Relaxed surfaces of Fe3Co4Ge2 (P-3m1)

Miller indices refer to the conventional cell with roughly a = 4.0 Å, c = 14.8 Å. A slab's termination, or an adsorbate's site, needn't be the most stable one. Unless it was free, the lattice is the bulk crystal's, which may come from another functional.

A (0001) slab (8 Co, 6 Fe and 4 Ge atoms, net moment 28.5 μB), relaxed in r2SCAN with the first 6 atoms held:
18
Lattice="4.0199 0 0 -2.01 3.4813 0 0 0 28.1733" pbc="T T F"
Fe 0 0 12.022
Co 0 2.321 12.841
Ge 2.01 1.16 13.669
Co 0 0 14.486
Fe 0 2.321 15.327
Co 2.01 1.16 16.111
Ge 0 0 7.208
Co 0 2.321 7.993
Fe 2.01 1.16 8.601
Co 0 0 9.618
Ge 0 2.321 10.361
Co 2.01 1.16 11.197
Ge 0 0 16.967
Co 0 2.321 17.783
Fe 2.01 1.16 18.609
Fe 0 0 19.541
Fe 0 2.321 20.245
Co 2.01 1.16 20.873

A (0001) slab (16 Co, 12 Fe and 8 Ge atoms, net moment 57 μB), relaxed in r2SCAN:
36
Lattice="4.0199 0 0 0 6.9627 0 0 0 28.981" pbc="T T F"
Fe 0 6.93 7.276
Co 2.01 5.843 8.04
Co 0 2.296 8.057
Ge 2.01 1.185 8.59
Ge 0 4.621 8.598
Co 2.01 3.484 9.474
Co 0 0.006 9.593
Fe 0 2.328 10.402
Fe 2.01 5.799 10.402
Co 0 4.649 11.142
Co 2.01 1.16 11.154
Ge 0 0.002 12.035
Ge 2.01 3.483 11.963
Co 0 2.329 12.846
Co 2.01 5.798 12.852
Fe 2.01 1.16 13.658
Fe 0 4.642 13.654
Fe 0 0.001 14.506
Fe 2.01 3.481 14.475
Fe 0 2.321 15.323
Fe 2.01 5.802 15.327
Co 2.01 1.152 16.135
Co 0 4.646 16.129
Ge 2.01 3.479 16.946
Ge 0 6.961 17.018
Co 0 2.322 17.827
Co 2.01 5.795 17.839
Fe 2.01 1.154 18.579
Fe 0 4.645 18.579
Co 2.01 3.476 19.388
Co 0 6.96 19.507
Ge 0 2.296 20.391
Ge 2.01 5.823 20.383
Co 2.01 1.186 20.924
Co 0 4.601 20.941
Fe 2.01 3.514 21.705

A (10-10) slab (24 Co, 18 Fe and 12 Ge atoms, net moment 87.2 μB), relaxed in r2SCAN with the first 18 atoms held:
54
Lattice="4.0199 0 0 0 14.841 0 0 0 23.4236" pbc="T T F"
Fe 0 0.824 10.551
Co 0 3.331 10.551
Ge 0 5.773 10.551
Co 0 8.24 10.551
Fe 0 10.726 10.551
Co 0 13.18 10.551
Co 2.01 1.661 11.712
Fe 2.01 4.115 11.712
Co 2.01 6.601 11.712
Ge 2.01 9.068 11.712
Co 2.01 11.51 11.712
Fe 2.01 14.017 11.712
Fe 0 0 12.872
Ge 0 2.469 12.872
Co 0 4.957 12.872
Fe 0 7.421 12.872
Co 0 9.884 12.872
Ge 0 12.372 12.872
Ge 2.01 5.671 7.059
Fe 2.01 0.761 7.161
Co 2.01 3.276 7.176
Co 2.01 8.079 7.212
Fe 2.01 10.654 7.179
Co 2.01 13.118 7.208
Ge 0 9.109 8.039
Co 0 1.668 8.192
Fe 0 4.152 8.178
Co 0 6.638 8.221
Co 0 11.563 8.198
Fe 0 14.044 8.183
Fe 2.01 0.004 9.384
Ge 2.01 2.49 9.415
Co 2.01 4.95 9.427
Fe 2.01 7.392 9.421
Co 2.01 9.869 9.39
Ge 2.01 12.355 9.437
Fe 2.01 0.849 14.028
Co 2.01 3.334 13.993
Ge 2.01 5.777 14
Co 2.01 8.261 14.038
Fe 2.01 10.748 13.993
Co 2.01 13.206 13.997
Co 0 1.597 15.219
Fe 0 4.093 15.238
Co 0 6.561 15.232
Co 0 11.466 15.208
Fe 0 13.961 15.198
Ge 0 9.013 15.395
Co 2.01 5.023 16.233
Fe 2.01 7.484 16.247
Co 2.01 10.057 16.203
Fe 2.01 0.105 16.254
Ge 2.01 2.602 16.342
Ge 2.01 12.478 16.35

A (01-13) slab (32 Co, 24 Fe and 16 Ge atoms, net moment 115.1 μB), relaxed in r2SCAN with the first 27 atoms held:
72
Lattice="4.0199 0 0 -2.01 18.1475 0 0 0 26.4685" pbc="T T F"
Co 2.01 4.698 11.329
Co 0 10.741 11.333
Co 2.01 16.759 11.355
Ge 0 6.026 11.813
Fe 2.01 12.079 11.811
Ge 0 18.132 11.808
Co 0 1.313 12.292
Co 2.01 7.399 12.266
Co 0 13.417 12.288
Fe 2.01 2.665 12.76
Fe 0 8.708 12.764
Ge 2.01 14.762 12.761
Fe 0 4.007 13.234
Co 2.01 10.064 13.229
Co 0 16.098 13.24
Fe 2.01 5.349 13.709
Ge 0 11.4 13.708
Fe 2.01 17.454 13.704
Co 2.01 0.615 14.202
Co 0 6.701 14.176
Co 2.01 12.745 14.18
Ge 0 1.988 14.655
Ge 2.01 8.03 14.66
Fe 0 14.083 14.658
Co 2.01 3.316 15.139
Co 0 9.402 15.113
Co 2.01 15.421 15.135
Fe 0 4.804 7.237
Fe 0 0.091 7.712
Co 2.01 6.169 7.695
Ge 0 7.522 7.886
Fe 2.01 1.508 8.064
Co 0 2.708 8.553
Co 2.01 8.694 8.568
Co 0 14.853 8.63
Ge 2.01 4.048 8.762
Fe 0 10.036 8.99
Ge 2.01 16.069 8.982
Co 0 5.425 9.445
Co 0 17.534 9.354
Co 2.01 11.386 9.5
Ge 0 12.749 9.821
Fe 0 0.67 9.95
Fe 2.01 6.715 9.962
Fe 2.01 2.049 10.381
Co 0 8.059 10.405
Co 2.01 14.064 10.396
Fe 0 3.394 10.875
Ge 2.01 9.4 10.854
Fe 0 15.445 10.852
Fe 0 4.635 15.581
Fe 2.01 10.749 15.551
Ge 0 16.769 15.612
Fe 2.01 5.991 16.099
Co 0 12.066 16.139
Co 2.01 18.101 16.068
Fe 2.01 1.303 16.509
Fe 0 7.394 16.638
Ge 2.01 13.432 16.704
Co 0 2.593 17.021
Co 2.01 8.701 16.984
Co 0 14.786 16.956
Fe 2.01 16.107 17.475
Ge 0 9.888 17.564
Ge 2.01 3.99 17.713
Co 2.01 11.219 17.827
Co 0 5.307 17.861
Co 0 17.462 17.911
Fe 2.01 6.607 18.345
Ge 0 0.506 18.567
Co 2.01 1.866 18.779
Fe 0 3.225 19.23

A (01-11) slab (32 Co, 24 Fe and 16 Ge atoms, net moment 116 μB), relaxed in r2SCAN with the first 31 atoms held:
72
Lattice="4.0199 0 0 -2.01 15.2439 0 0 0 28.4356" pbc="T T F"
Ge 0 13.635 11.392
Co 2.01 7.752 11.581
Fe 0 1.863 11.77
Co 0 11.213 11.96
Fe 2.01 5.331 12.148
Co 2.01 14.687 12.338
Fe 0 8.815 12.523
Co 2.01 2.942 12.709
Fe 2.01 12.298 12.898
Co 0 6.416 13.086
Fe 2.01 0.522 13.276
Co 2.01 9.877 13.466
Ge 0 3.994 13.654
Co 0 13.326 13.849
Ge 2.01 7.476 14.029
Fe 0 1.59 14.218
Ge 0 10.948 14.406
Co 2.01 5.098 14.587
Ge 2.01 14.43 14.782
Co 0 8.547 14.97
Fe 2.01 2.658 15.159
Co 2.01 12.008 15.35
Fe 0 6.126 15.538
Co 2.01 0.238 15.727
Fe 2.01 9.61 15.912
Co 0 3.737 16.098
Fe 0 13.093 16.287
Co 2.01 7.211 16.475
Fe 0 1.317 16.666
Co 0 10.672 16.855
Ge 2.01 4.789 17.043
Co 0 11.536 7.251
Ge 0 9.22 7.643
Fe 2.01 15.235 7.625
Ge 2.01 12.727 7.95
Co 0 6.908 8.317
Fe 2.01 1.193 8.47
Co 2.01 10.405 8.578
Fe 0 4.475 8.844
Co 0 13.994 8.851
Fe 2.01 8.019 9.07
Co 0 2.084 9.377
Fe 0 11.499 9.526
Co 2.01 5.663 9.65
Fe 2.01 14.941 9.911
Ge 2.01 3.268 10.083
Co 0 9.083 10.11
Co 2.01 12.538 10.457
Ge 0 6.693 10.664
Fe 2.01 0.818 10.824
Ge 2.01 10.152 10.991
Co 0 4.295 11.189
Co 2.01 14.122 17.25
Ge 0 8.27 17.445
Fe 2.01 2.373 17.63
Ge 2.01 11.727 17.78
Co 0 5.879 17.958
Co 2.01 9.339 18.32
Ge 0 15.151 18.393
Fe 0 3.47 18.658
Co 0 12.734 18.799
Fe 2.01 6.958 18.859
Co 0 1.09 19.02
Fe 0 10.356 19.382
Co 2.01 4.559 19.465
Fe 2.01 13.918 19.586
Fe 2.01 2.101 19.945
Co 0 7.932 19.887
Co 2.01 11.466 20.14
Ge 0 5.45 20.453
Ge 2.01 9.12 20.783
Co 2.01 6.672 21.159

A (01-12) slab (32 Co, 24 Fe and 16 Ge atoms, net moment 114.6 μB), relaxed in r2SCAN with the first 28 atoms held:
72
Lattice="4.0199 0 0 0 16.3931 0 0 0 26.3935" pbc="T T F"
Co 0 7.445 10.915
Ge 2.01 15.637 10.917
Co 2.01 3.968 11.264
Ge 0 12.152 11.27
Co 0 0.468 11.624
Ge 2.01 8.677 11.619
Ge 0 5.192 11.971
Co 2.01 13.384 11.974
Fe 2.01 1.718 12.32
Co 0 9.919 12.318
Co 2.01 6.465 12.656
Fe 0 14.639 12.667
Fe 0 2.957 13.02
Fe 2.01 11.154 13.02
Fe 0 7.668 13.373
Co 2.01 15.842 13.384
Fe 2.01 4.197 13.72
Co 0 12.389 13.723
Ge 0 0.722 14.069
Co 2.01 8.923 14.067
Co 0 5.447 14.416
Ge 2.01 13.631 14.422
Co 2.01 1.946 14.776
Ge 0 10.155 14.77
Ge 2.01 6.671 15.123
Co 0 14.863 15.125
Fe 0 3.197 15.471
Co 2.01 11.398 15.469
Fe 0 4.671 7.242
Co 2.01 13.111 7.291
Fe 2.01 1.261 7.537
Co 0 9.508 7.568
Ge 0 14.279 7.761
Co 2.01 5.946 7.891
Ge 2.01 10.774 8.061
Co 0 2.453 8.243
Ge 0 7.199 8.35
Co 2.01 15.388 8.524
Ge 2.01 3.71 8.639
Co 0 11.929 8.812
Fe 0 0.204 9.09
Co 2.01 8.467 9.106
Co 0 4.98 9.537
Fe 2.01 13.131 9.562
Fe 2.01 1.49 9.859
Fe 0 9.672 9.891
Fe 2.01 6.211 10.232
Co 0 14.374 10.254
Fe 0 2.734 10.607
Co 2.01 10.901 10.586
Co 0 7.941 15.797
Fe 2.01 16.112 15.786
Fe 2.01 4.417 16.174
Fe 0 12.635 16.16
Co 0 0.939 16.519
Fe 2.01 9.147 16.526
Fe 0 5.695 16.843
Co 2.01 13.874 16.846
Co 0 10.421 17.208
Ge 2.01 2.197 17.392
Co 2.01 6.849 17.64
Ge 0 15.126 17.738
Co 0 3.465 17.874
Ge 2.01 11.601 17.994
Co 2.01 16.339 18.163
Ge 0 8.213 18.259
Co 0 12.874 18.523
Fe 2.01 4.548 18.559
Fe 0 1.203 18.822
Co 2.01 9.34 18.815
Fe 2.01 14.174 19.142
Fe 0 5.868 19.155

A (10-11) slab (32 Co, 24 Fe and 16 Ge atoms, net moment 116.6 μB), relaxed in r2SCAN with the first 26 atoms held:
72
Lattice="4.0199 0 0 2.01 15.2439 0 0 0 27.5096" pbc="T T F"
Co 4.02 11.772 11.4
Ge 2.01 7.503 11.59
Co 4.02 3.235 11.781
Fe 4.02 14.191 11.967
Co 2.01 9.881 12.148
Fe 4.02 5.634 12.344
Co 2.01 1.388 12.54
Fe 2.01 12.321 12.721
Co 4.02 8.033 12.907
Ge 2.01 3.766 13.098
Co 2.01 14.741 13.288
Ge 4.02 10.455 13.475
Co 2.01 6.167 13.661
Fe 4.02 1.886 13.849
Fe 4.02 12.859 14.039
Fe 2.01 8.587 14.229
Co 4.02 4.306 14.416
Ge 2.01 0.018 14.603
Co 2.01 10.976 14.789
Ge 4.02 6.708 14.98
Co 2.01 2.44 15.171
Fe 2.01 13.396 15.357
Co 4.02 9.086 15.538
Fe 2.01 4.839 15.733
Co 4.02 0.592 15.929
Fe 4.02 11.526 16.11
Fe 4.02 3.392 7.212
Fe 4.02 14.233 7.315
Fe 2.01 10.149 7.595
Ge 2.01 1.55 7.733
Co 4.02 5.813 7.714
Co 2.01 12.669 8.009
Ge 4.02 8.242 8.09
Co 2.01 4.012 8.349
Fe 2.01 15.019 8.562
Co 4.02 10.646 8.71
Fe 2.01 6.46 8.876
Co 4.02 2.191 9.169
Fe 4.02 13.08 9.339
Co 2.01 8.842 9.52
Ge 4.02 4.577 9.743
Co 2.01 0.295 9.893
Ge 2.01 11.266 10.09
Co 4.02 6.977 10.277
Fe 2.01 2.681 10.454
Fe 2.01 13.67 10.648
Fe 4.02 9.371 10.823
Co 2.01 5.111 11.017
Ge 4.02 0.812 11.22
Co 2.01 7.234 16.293
Ge 4.02 2.96 16.494
Co 4.02 13.924 16.677
Ge 2.01 9.632 16.863
Co 4.02 5.369 17.041
Fe 2.01 1.089 17.278
Fe 2.01 12.061 17.451
Fe 4.02 7.767 17.638
Co 2.01 3.506 17.756
Ge 2.01 14.555 17.979
Co 4.02 10.218 18.199
Ge 2.01 5.951 18.405
Co 4.02 1.658 18.544
Fe 4.02 12.606 18.765
Co 2.01 8.338 18.913
Fe 4.02 4.024 19.11
Co 4.02 14.947 19.282
Fe 2.01 10.761 19.493
Co 4.02 6.36 19.632
Ge 2.01 2.184 19.842
Co 2.01 13.271 19.944
Ge 4.02 8.785 20.153
Co 2.01 4.586 20.332
